Relaxed structures from a DFT study of an O vacancy near the interface of amorphous Al2O3 on amorphous In3GaZn2O8

They can include metastable forms and reference structures, such as a clean host or a free molecule. Learned potentials proposed many of the starting structures, and made any amorphous part.

A reaction's end (Al52Ga10HIn30O157Zn20, charge +1), relaxed in r2SCAN:
270
Lattice="11 0 0 0 11 0 0 0 26.1985" pbc="T T T"
In 8.26 3.563 0.238
O 0.376 10.17 0.216
O 7.617 9.535 0.295
In 2.517 3.628 0.608
O 5.594 7.146 0.625
Zn 3.483 0.241 0.792
In 3.488 7.226 1.016
Zn 7.793 0.583 1.098
O 5.979 3.146 1.133
O 9.38 5.029 1.101
Ga 5.761 5.217 1.058
In 9.467 9.158 1.117
O 1.443 7.914 1.207
In 0.033 6.282 1.34
O 3.865 5.128 1.391
O 9.022 2.146 1.621
Zn 10.934 2.349 1.599
H 5.793 10.511 1.657
O 3.335 1.966 1.819
Zn 1.512 9.872 1.978
O 6.173 0.206 2.21
O 9.399 7.48 2.369
O 1.254 3.471 2.473
O 0.841 0.737 2.616
O 8.867 10.564 2.59
O 6.539 5.633 2.747
Zn 8.462 5.648 2.711
In 5.245 2.108 2.787
O 3.835 7.233 3.09
Ga 2.255 1.769 3.387
Zn 4.061 5.183 3.422
In 3.984 9.488 3.423
Zn 8.777 2.681 3.506
O 0.516 6.431 3.51
Ga 10.338 0.042 3.622
O 0.209 9.377 3.595
O 7.066 1.897 3.909
O 9.397 4.432 4.01
O 5.947 9.002 4.016
O 3.718 0.588 4.121
Ga 10.149 7.691 4.093
O 4.684 3.552 4.182
In 7.225 10.634 4.245
In 0.604 4.373 4.307
Zn 2.233 7.099 4.26
In 6.362 6.957 4.501
O 9.978 1.526 4.587
O 2.595 5.285 4.824
O 1.766 2.555 4.989
O 8.469 7.191 4.959
O 2.87 8.736 5.155
Zn 1.091 9.449 5.385
O 8.899 10.159 5.528
In 6.282 2.917 5.6
O 6.83 5.023 5.647
O 10.822 8.014 5.852
Zn 4.324 0.527 5.972
O 6.373 0.479 6.011
In 8.922 4.958 6.069
In 3.101 3.9 6.224
O 5.116 6.961 6.194
O 0.068 4.842 6.275
In 9.155 1.054 6.491
Zn 1.19 1.563 6.588
O 4.513 2.391 6.605
O 8.092 2.948 6.728
In 8.881 8.389 6.848
O 1.086 10.634 6.85
Zn 0.374 6.536 7.08
In 3.86 8.29 7.074
Zn 5.829 5.512 7.273
O 10.596 2.037 7.506
O 4.266 10.327 7.544
O 9.335 6.406 7.633
O 2.115 2.833 7.779
O 1.767 7.76 7.833
O 7.135 8.725 7.924
O 4.152 4.741 8.046
In 6.407 10.756 8.017
Ga 0.911 9.46 8.229
O 8.353 0.536 8.381
In 3.994 2.532 8.701
In 7.76 2.776 8.847
O 10.153 9.117 8.76
O 5.941 1.708 8.925
O 6.803 4.837 8.876
In 0.362 3.023 9.129
O 4.348 8.035 9.179
Zn 8.615 5.592 9.251
O 9.415 3.847 9.705
Zn 2.277 7.495 9.787
O 1.799 9.64 9.837
In 6.547 8.136 9.858
In 3.941 10.091 9.862
O 3.261 1.053 9.986
In 4.803 5.21 10.027
In 9.248 0.078 10.19
O 6.068 10.172 10.157
Ga 10.143 8.044 10.333
O 10.855 1.323 10.364
O 1.828 3.761 10.395
O 8.488 7.199 10.392
O 0.519 6.895 10.583
Zn 1.504 0.44 10.667
O 4.612 3.256 10.709
Zn 5.939 1.651 10.934
O 7.94 1.67 10.875
O 3.198 6.323 11.041
O 5.999 6.504 11.126
O 9.851 9.51 11.506
Ga 2.984 2.787 11.579
In 1.417 5.332 11.842
In 9.203 2.956 11.872
O 3.727 9.53 12.001
Zn 7.854 6.404 12.139
O 2.098 1.319 12.315
In 4.481 7.473 12.3
O 10.84 3.995 12.405
O 7.921 4.54 12.582
O 5.309 1.224 12.691
O 6.233 8.559 12.697
Zn 5.515 10.339 12.804
O 2.9 4.119 12.853
O 10.007 1.396 13.295
Ga 9.918 8.97 13.296
O 8.699 7.572 13.487
Ga 0.827 1.446 13.599
O 0.623 8.39 13.728
In 2.46 9.471 13.651
O 0.89 5.676 13.998
O 3.399 7.529 14.015
Al 10.946 4.229 14.13
Ga 5.885 2.054 14.205
O 5.672 3.899 14.252
Al 7.521 4.225 14.276
Zn 3.846 4.51 14.375
O 7.698 2.418 14.452
In 7.128 8.501 14.59
O 1.325 10.966 14.58
O 0.916 2.892 14.736
O 6.349 10.455 14.677
O 9.412 9.929 14.821
Al 0.748 7.095 14.942
O 9.425 4.51 14.982
In 9.135 1.084 15.216
O 7.27 5.713 15.354
O 3.055 9.389 15.731
O 5.241 1.576 15.931
O 4.047 5.77 15.922
Al 8.971 5.961 15.939
O 10.202 7.254 15.851
Al 3.635 7.639 15.863
O 5.616 7.687 15.963
O 1.912 6.882 16.223
Al 6.141 0.066 16.292
O 2.995 3.528 16.298
Al 9.764 8.96 16.304
Al 1.81 10.533 16.276
Al 5.769 5.857 16.406
Al 1.211 2.651 16.491
O 8.079 8.479 16.631
O 10.376 2.075 16.706
Al 2.372 5.197 16.712
O 7.821 0.408 16.802
O 2.026 1.151 16.906
Al 4.536 2.875 16.958
O 0.278 9.722 16.955
O 0.636 4.312 17.082
O 5.737 4.185 17.241
Al 9.777 3.582 17.449
O 5.497 9.86 17.412
O 8.887 5.159 17.518
Al 6.54 8.287 17.499
O 8.04 2.888 17.871
O 3.848 7.764 17.876
O 6.629 6.414 17.985
Al 7.272 4.467 18.131
O 2.584 10.266 18.237
Al 7.915 1.227 18.362
Al 4.084 9.418 18.357
O 4.198 2.029 18.454
O 2.541 5.316 18.468
Al 2.529 1.143 18.725
Al 0.828 9.627 18.691
O 1.427 2.589 18.868
Al 2.708 6.977 18.963
Al 1.107 4.386 19.112
O 6.474 0.61 19.205
O 1.325 8.01 19.195
O 10.181 3.512 19.253
O 6.835 8.567 19.258
O 10.154 9.104 19.32
O 9.323 0.898 19.397
O 0.033 5.76 19.521
O 0.782 0.223 19.587
Al 10.882 1.872 19.577
Al 7.221 6.838 19.702
O 7.512 4.753 19.9
Al 5.056 1.549 19.958
Al 10.669 7.456 19.961
Al 9.433 5.059 20.051
O 8.921 6.831 20.104
O 4.537 9.379 20.156
Al 6.387 10.01 20.31
Al 9.477 10.371 20.294
O 3.351 0.885 20.418
O 3.437 6.804 20.558
O 1.835 4.342 20.936
O 5.929 6.411 20.87
O 5.891 2.858 20.954
O 7.975 10.216 21.115
O 0.429 1.931 21.322
Al 6.118 4.669 21.316
Al 4.829 7.788 21.289
O 5.556 0.372 21.422
Al 0.957 0.217 21.468
Al 3.79 10.484 21.514
O 2.07 9.847 21.584
Al 2.965 5.515 21.652
O 0.169 7.439 21.678
O 9.796 4.691 21.772
O 10.415 10.434 21.767
O 6.183 8.768 21.98
Al 1.396 3.11 22.125
O 4.374 4.579 22.213
Al 6.426 1.714 22.264
Al 1.727 8.174 22.419
Al 0.195 5.773 22.591
O 3.654 8.312 22.592
O 8.124 2.164 22.699
Al 7.583 9.496 22.675
O 7.17 4.811 22.839
O 1.962 6.348 22.833
Al 8.718 3.887 22.919
O 2.797 2.389 22.989
O 3.969 10.879 23.344
O 0.75 4.091 23.386
O 0.997 0.444 23.476
Al 4.153 3.401 23.523
O 9.04 8.884 23.501
Al 10.497 10.024 23.455
O 7.038 10.971 23.641
O 5.578 2.346 23.705
Al 2.656 0.866 23.905
O 0.783 8.838 23.904
O 10.214 5.98 24.059
O 5.033 6.421 24.071
Al 8.323 1.189 24.21
Al 6.592 5.779 24.247
Al 4.187 7.896 24.205
Al 5.393 10.744 24.418
Al 9.353 7.406 24.492
O 9.795 0.312 24.592
O 9.306 3.565 24.566
O 5.431 9.045 24.845
O 7.634 7.119 24.866
Al 10.98 4.177 24.958
Al 0.476 0.745 25.343
O 4.004 3.382 25.296
O 2.866 8.076 25.366
O 2.287 0.759 25.59
O 7.428 1.754 25.622
Al 5.595 2.436 25.648
O 6.632 4.684 25.624
Al 1.087 8.539 25.662
O 5.038 0.707 25.84
O 0.362 2.482 25.861
O 10.338 7.818 25.914
Al 6.618 8.227 25.888
O 1.051 5.036 26.142

A reaction's end (Al52Ga10HIn30O157Zn20, charge +1), relaxed in r2SCAN:
270
Lattice="11 0 0 0 11 0 0 0 26.1985" pbc="T T T"
O 0.583 10.256 0.139
In 8.353 3.492 0.27
O 7.459 9.368 0.34
In 2.444 3.442 0.433
In 3.347 6.894 0.629
O 5.489 6.992 0.593
Zn 6.884 0.169 0.809
Zn 3.512 0.302 0.83
O 9.411 5.141 0.932
Ga 5.777 5.126 1.114
O 1.381 7.77 1.09
O 5.983 3.133 1.158
In 9.313 9.078 1.231
O 3.844 4.995 1.4
In 0.218 6.029 1.518
O 9.117 2.263 1.722
Zn 10.972 2.531 1.658
Zn 1.56 10.058 1.881
O 3.289 2.055 1.951
O 1.091 4.005 2.312
O 5.797 0.038 2.427
H 2.458 7.848 2.443
O 9.48 7.41 2.453
O 0.807 0.906 2.586
Zn 8.528 5.635 2.637
O 8.809 10.524 2.617
O 6.608 5.606 2.734
O 3.36 7.556 2.728
In 5.359 2.048 2.789
In 4.159 9.604 3.249
Zn 3.716 4.678 3.267
Ga 10.319 0.086 3.528
Ga 2.317 1.584 3.506
O 0.286 9.465 3.546
Zn 8.806 2.681 3.564
O 0.617 6.502 3.671
O 7.133 1.866 3.975
O 9.422 4.465 4.023
O 5.963 8.821 4.008
O 4.691 3.381 4.211
Ga 10.215 7.715 4.156
In 7.178 10.57 4.202
O 3.481 0.376 4.302
In 0.591 4.395 4.351
Zn 2.359 7.06 4.498
O 10.027 1.492 4.627
In 6.444 6.838 4.561
O 2.696 5.227 4.797
O 1.753 2.607 4.93
O 8.534 7.138 5.044
O 3.003 8.697 5.187
Zn 1.235 9.494 5.301
O 8.802 10.127 5.572
In 6.289 2.817 5.653
O 6.838 4.947 5.671
O 10.868 8.119 5.892
O 6.274 0.405 5.989
Zn 4.253 0.468 6.062
In 8.937 4.969 6.084
O 5.129 6.889 6.221
In 3.115 3.893 6.282
O 0.11 4.852 6.323
In 9.16 1.008 6.487
Zn 1.169 1.567 6.549
O 4.489 2.353 6.639
O 8.115 2.912 6.748
O 1.18 10.635 6.816
In 8.882 8.4 6.883
Zn 0.368 6.578 7.096
In 3.926 8.264 7.113
Zn 5.849 5.463 7.307
O 10.601 1.974 7.531
O 4.261 10.297 7.642
O 9.362 6.408 7.662
O 2.106 2.806 7.773
O 1.803 7.744 7.845
O 7.13 8.704 7.978
In 6.408 10.735 8.021
O 4.154 4.712 8.079
Ga 0.943 9.453 8.182
O 8.349 0.509 8.382
In 3.99 2.519 8.732
O 10.184 9.12 8.756
O 5.947 1.696 8.916
In 7.774 2.755 8.857
O 6.818 4.817 8.904
In 0.366 3.003 9.129
O 4.368 8.01 9.232
Zn 8.628 5.585 9.269
O 9.429 3.836 9.706
Zn 2.294 7.483 9.796
O 1.799 9.644 9.818
In 6.557 8.151 9.927
In 3.935 10.089 9.883
O 3.255 1.066 10.041
In 4.828 5.195 10.062
In 9.259 0.06 10.18
O 6.062 10.194 10.193
Ga 10.169 8.036 10.325
O 10.845 1.327 10.396
O 1.845 3.718 10.395
O 8.508 7.194 10.407
O 0.539 6.882 10.587
Zn 1.483 0.413 10.679
O 4.634 3.24 10.724
Zn 5.954 1.619 10.929
O 7.948 1.653 10.873
O 3.209 6.301 11.061
O 6.014 6.49 11.168
O 9.864 9.501 11.502
Ga 3.001 2.723 11.578
In 1.437 5.296 11.834
In 9.219 2.939 11.862
O 3.713 9.531 12.012
Zn 7.877 6.378 12.144
O 2.084 1.272 12.338
In 4.475 7.477 12.31
O 10.839 4.003 12.403
O 7.929 4.517 12.576
O 5.286 1.236 12.691
O 6.23 8.579 12.678
Zn 5.503 10.352 12.795
O 2.893 4.061 12.853
O 9.993 1.398 13.3
Ga 9.914 8.967 13.29
O 8.693 7.57 13.487
Ga 0.81 1.442 13.607
O 0.618 8.391 13.724
In 2.445 9.495 13.658
O 0.912 5.666 14.009
O 3.386 7.554 14.018
Al 10.942 4.234 14.127
Ga 5.873 2.065 14.2
O 5.668 3.91 14.245
Al 7.521 4.223 14.271
Zn 3.835 4.499 14.364
O 7.685 2.419 14.467
In 7.124 8.515 14.575
O 1.285 10.964 14.601
O 0.899 2.891 14.737
O 6.347 10.467 14.668
O 9.399 9.928 14.813
Al 0.746 7.096 14.935
O 9.421 4.521 14.973
In 9.124 1.085 15.218
O 7.263 5.716 15.342
O 3.038 9.408 15.743
O 10.198 7.26 15.845
O 5.227 1.586 15.928
O 4.034 5.777 15.903
Al 8.962 5.97 15.928
Al 3.624 7.653 15.857
O 5.606 7.696 15.943
O 1.902 6.896 16.226
Al 6.134 0.081 16.282
O 2.981 3.533 16.291
Al 9.754 8.964 16.297
Al 1.784 10.541 16.291
Al 5.758 5.863 16.384
Al 1.193 2.657 16.489
O 8.068 8.482 16.622
O 10.36 2.081 16.709
Al 2.362 5.204 16.692
O 7.812 0.411 16.807
O 2.009 1.162 16.915
Al 4.521 2.883 16.955
O 0.25 9.738 16.974
O 0.621 4.317 17.082
O 5.722 4.194 17.232
Al 9.763 3.589 17.449
O 5.483 9.875 17.394
O 8.875 5.167 17.507
Al 6.522 8.3 17.479
O 8.025 2.897 17.864
O 3.834 7.786 17.852
O 6.615 6.425 17.965
Al 7.259 4.478 18.115
Al 4.061 9.443 18.328
O 2.554 10.285 18.251
Al 7.903 1.239 18.363
O 2.528 5.33 18.446
O 4.179 2.042 18.454
Al 2.512 1.161 18.737
Al 0.803 9.657 18.714
O 1.408 2.6 18.878
Al 2.68 6.996 18.922
Al 1.095 4.403 19.095
O 6.455 0.625 19.2
O 1.301 8.028 19.184
O 6.815 8.583 19.239
O 10.162 3.53 19.256
O 9.301 0.928 19.417
O 10.139 9.135 19.352
O 0.023 5.776 19.518
O 0.75 0.243 19.628
Al 10.866 1.893 19.596
Al 7.211 6.858 19.672
O 7.501 4.762 19.884
Al 10.648 7.474 19.947
Al 5.035 1.558 19.956
Al 9.419 5.078 20.045
O 8.907 6.847 20.069
O 4.521 9.409 20.123
Al 6.372 10.032 20.287
Al 9.476 10.409 20.325
O 3.342 0.896 20.424
O 3.44 6.822 20.501
O 5.927 6.433 20.84
O 5.883 2.869 20.935
O 1.835 4.367 20.904
O 7.954 10.233 21.106
Al 4.82 7.815 21.207
O 0.404 1.971 21.345
Al 6.115 4.688 21.274
O 5.544 0.38 21.43
Al 0.924 0.26 21.533
Al 3.762 10.479 21.518
Al 2.958 5.549 21.603
O 2.03 9.882 21.589
O 0.129 7.471 21.666
O 9.758 4.746 21.782
O 10.377 10.489 21.828
O 6.154 8.779 21.954
Al 1.382 3.166 22.111
Al 6.427 1.73 22.239
O 4.382 4.632 22.17
Al 1.683 8.218 22.399
O 3.651 8.37 22.507
Al 0.177 5.828 22.58
O 8.123 2.151 22.709
Al 7.546 9.5 22.651
O 7.138 4.795 22.813
O 1.963 6.4 22.779
O 2.81 2.47 22.946
Al 8.699 3.882 22.907
O 0.729 4.157 23.353
O 3.943 10.921 23.366
O 1.047 0.514 23.521
Al 4.176 3.452 23.473
O 8.967 8.86 23.486
Al 10.417 9.993 23.497
O 5.579 2.362 23.672
O 7.029 10.952 23.663
Al 2.686 0.988 23.91
O 0.738 8.857 23.872
O 10.266 6.055 24.106
O 5.002 6.432 24.102
Al 4.153 7.924 24.108
Al 8.322 1.17 24.223
Al 6.544 5.703 24.247
Al 5.373 10.749 24.401
O 9.304 3.632 24.547
Al 9.287 7.42 24.535
O 9.808 0.321 24.605
O 5.375 9.04 24.828
Al 10.957 4.347 24.925
O 7.579 7.034 24.877
O 4.054 3.458 25.245
O 2.801 8.082 25.228
Al 0.515 0.828 25.338
O 2.384 1.108 25.617
O 7.437 1.734 25.64
Al 5.682 2.585 25.591
O 6.593 4.523 25.572
Al 1.004 8.568 25.647
O 5.141 0.732 25.868
O 0.344 2.581 25.872
Al 6.484 8.095 25.856
O 10.206 8.053 25.883
O 1.216 5.106 26.008

A reaction's end (Al52Ga10HIn30O157Zn20, charge +1), relaxed in r2SCAN:
270
Lattice="11 0 0 0 11 0 0 0 26.1985" pbc="T T T"
O 0.407 10.18 0.22
In 8.29 3.502 0.274
O 7.54 9.425 0.266
In 2.497 3.566 0.567
O 5.552 7.041 0.571
Zn 6.916 0.19 0.835
Zn 3.566 0.24 0.853
O 9.277 5.15 0.999
Ga 5.756 5.159 1.035
In 3.422 7.105 0.956
O 6.007 3.147 1.109
In 9.424 9.244 1.12
O 1.434 7.912 1.194
In 10.978 6.322 1.324
O 3.853 5.043 1.372
Zn 10.949 2.372 1.569
O 9.102 2.246 1.683
O 3.366 1.941 1.898
Zn 1.529 9.866 1.995
O 5.795 0.105 2.434
O 9.369 7.525 2.361
O 1.276 3.494 2.468
O 0.834 0.753 2.587
O 8.793 10.583 2.59
O 6.513 5.58 2.739
Zn 8.439 5.668 2.684
In 5.357 2.146 2.763
O 3.861 7.207 3.011
In 4.227 9.445 3.128
Ga 2.153 1.899 3.349
Zn 4.061 5.143 3.403
Zn 8.832 2.705 3.525
O 0.524 6.479 3.489
Ga 10.297 0.072 3.552
O 0.182 9.406 3.58
O 7.125 1.954 3.952
O 9.418 4.489 4.002
Ga 10.125 7.71 4.074
O 6.003 8.917 4.067
O 4.657 3.491 4.163
Zn 2.28 7.156 4.199
In 7.186 10.659 4.177
In 0.605 4.455 4.303
O 3.348 0.432 4.357
In 6.359 6.901 4.522
O 10.023 1.514 4.609
H 2.752 10.722 4.658
O 2.615 5.33 4.808
O 1.732 2.633 4.989
O 8.471 7.145 4.963
O 2.889 8.803 5.075
Zn 1.057 9.402 5.375
O 8.815 10.161 5.546
In 6.273 2.924 5.614
O 6.808 5.02 5.667
O 10.782 8.02 5.843
O 6.309 0.488 5.985
Zn 4.325 0.577 6.086
In 8.918 4.988 6.058
O 5.066 6.93 6.195
In 3.045 3.961 6.26
O 0.077 4.858 6.294
In 9.131 1.051 6.472
Zn 1.145 1.585 6.549
O 4.48 2.451 6.608
O 8.098 2.96 6.73
In 8.842 8.399 6.83
O 1.129 10.638 6.809
In 3.835 8.309 7.028
Zn 0.351 6.561 7.091
Zn 5.798 5.519 7.296
O 10.58 1.968 7.547
O 9.318 6.424 7.636
O 4.248 10.323 7.583
O 2.084 2.832 7.774
O 1.752 7.789 7.808
O 7.103 8.716 7.923
In 6.399 10.749 8.007
O 4.113 4.756 8.074
Ga 0.905 9.494 8.211
O 8.326 0.537 8.368
In 3.966 2.554 8.713
In 7.745 2.776 8.84
O 10.145 9.148 8.75
O 5.917 1.711 8.903
O 6.782 4.839 8.881
In 0.347 3.022 9.128
Zn 8.599 5.597 9.246
O 4.32 8.038 9.165
O 9.404 3.852 9.691
Zn 2.284 7.501 9.76
O 1.781 9.662 9.826
In 6.525 8.14 9.859
In 3.923 10.097 9.86
O 3.246 1.067 9.997
In 4.795 5.211 10.048
In 9.248 0.076 10.162
O 6.051 10.179 10.157
Ga 10.141 8.051 10.313
O 10.832 1.343 10.397
O 1.832 3.751 10.386
O 8.48 7.209 10.383
O 0.519 6.899 10.547
Zn 1.484 0.448 10.67
O 4.613 3.254 10.716
Zn 5.931 1.639 10.918
O 7.93 1.667 10.858
O 3.189 6.332 11.042
O 5.991 6.512 11.132
O 9.851 9.513 11.494
Ga 2.982 2.774 11.58
In 1.414 5.332 11.82
In 9.203 2.947 11.853
O 3.713 9.536 12
Zn 7.856 6.402 12.128
O 2.092 1.309 12.323
In 4.468 7.483 12.302
O 10.836 3.997 12.381
O 7.917 4.536 12.563
O 5.301 1.228 12.684
O 6.223 8.566 12.694
O 2.893 4.116 12.844
Zn 5.509 10.344 12.797
O 9.998 1.403 13.295
Ga 9.914 8.973 13.283
O 8.694 7.576 13.476
Ga 0.815 1.446 13.598
O 0.62 8.398 13.722
In 2.453 9.485 13.654
O 0.884 5.682 13.976
O 3.389 7.539 14.017
Al 10.941 4.234 14.105
Ga 5.879 2.059 14.195
O 5.667 3.904 14.24
Al 7.52 4.227 14.259
O 7.69 2.421 14.449
Zn 3.841 4.513 14.363
In 7.126 8.504 14.582
O 1.313 10.973 14.591
O 0.912 2.903 14.722
O 6.349 10.458 14.672
O 9.41 9.93 14.812
Al 0.748 7.096 14.928
O 9.422 4.517 14.953
In 9.124 1.084 15.21
O 7.268 5.714 15.341
O 3.044 9.393 15.737
O 10.201 7.254 15.84
O 5.236 1.576 15.922
O 4.045 5.77 15.916
Al 8.972 5.957 15.921
Al 3.629 7.641 15.861
O 5.613 7.687 15.957
O 1.905 6.875 16.216
Al 6.138 0.068 16.286
O 2.993 3.526 16.29
Al 9.763 8.959 16.294
Al 1.8 10.536 16.284
Al 5.77 5.857 16.394
Al 1.206 2.652 16.471
O 8.077 8.482 16.624
O 10.374 2.076 16.694
Al 2.373 5.194 16.708
O 7.818 0.407 16.799
O 2.017 1.157 16.913
Al 4.536 2.876 16.95
O 0.269 9.723 16.964
O 0.638 4.301 17.091
O 5.739 4.184 17.23
O 5.493 9.86 17.406
Al 9.779 3.574 17.455
O 8.89 5.15 17.498
Al 6.539 8.288 17.49
O 8.041 2.882 17.871
O 3.841 7.766 17.868
O 6.633 6.411 17.974
Al 7.277 4.465 18.116
O 2.576 10.271 18.243
Al 4.078 9.42 18.349
Al 7.917 1.221 18.36
O 4.202 2.03 18.447
O 2.541 5.314 18.465
Al 2.534 1.149 18.727
Al 0.823 9.628 18.701
O 1.429 2.582 18.898
Al 2.706 6.975 18.957
Al 1.107 4.381 19.108
O 6.477 0.599 19.201
O 1.325 8.008 19.199
O 6.836 8.562 19.25
O 10.178 3.507 19.259
O 10.155 9.099 19.334
O 9.321 0.899 19.404
O 0.032 5.756 19.522
O 0.768 0.215 19.613
Al 10.882 1.869 19.594
Al 7.225 6.835 19.69
Al 5.062 1.539 19.947
O 7.519 4.748 19.886
Al 10.668 7.451 19.963
Al 9.436 5.053 20.062
O 8.922 6.825 20.109
O 4.538 9.375 20.148
Al 6.391 10.002 20.304
Al 9.488 10.374 20.305
O 3.366 0.877 20.41
O 3.446 6.797 20.545
O 5.91 2.844 20.932
O 1.829 4.345 20.936
O 5.936 6.402 20.858
O 7.979 10.206 21.111
O 0.413 1.93 21.344
Al 6.131 4.655 21.284
Al 4.834 7.781 21.274
O 5.566 0.361 21.424
Al 0.946 0.218 21.496
Al 3.79 10.476 21.508
Al 2.971 5.511 21.639
O 2.066 9.854 21.591
O 0.17 7.434 21.682
O 9.804 4.686 21.786
O 10.406 10.434 21.796
O 6.185 8.757 21.972
Al 1.391 3.114 22.126
Al 6.445 1.707 22.243
O 4.379 4.562 22.185
Al 1.725 8.179 22.416
Al 0.211 5.775 22.594
O 3.655 8.32 22.571
O 8.139 2.129 22.713
Al 7.591 9.474 22.665
O 7.182 4.771 22.801
O 1.98 6.355 22.824
Al 8.732 3.852 22.922
O 2.795 2.375 22.966
O 3.974 10.882 23.342
O 0.773 4.106 23.391
O 1.014 0.444 23.503
Al 4.15 3.382 23.487
O 9.03 8.853 23.51
Al 10.483 10.002 23.479
O 5.583 2.337 23.673
O 7.052 10.93 23.657
Al 2.67 0.871 23.915
O 0.783 8.834 23.905
O 5.04 6.404 24.03
O 10.254 5.981 24.087
Al 8.335 1.156 24.232
Al 6.579 5.708 24.209
Al 4.16 7.86 24.179
Al 5.394 10.71 24.388
Al 9.338 7.381 24.512
O 9.812 0.292 24.613
O 9.325 3.553 24.573
O 7.62 7.038 24.845
O 5.394 9.012 24.835
Al 10.98 4.228 24.951
O 3.998 3.345 25.263
O 2.839 8.017 25.337
Al 0.519 0.736 25.358
O 6.579 4.544 25.534
O 2.36 0.747 25.613
O 7.432 1.72 25.634
Al 5.66 2.521 25.58
Al 1.074 8.546 25.665
O 0.453 2.496 25.843
Al 6.562 8.118 25.837
O 5.155 0.687 25.856
O 10.296 7.874 25.922
O 1.041 5.051 26.171
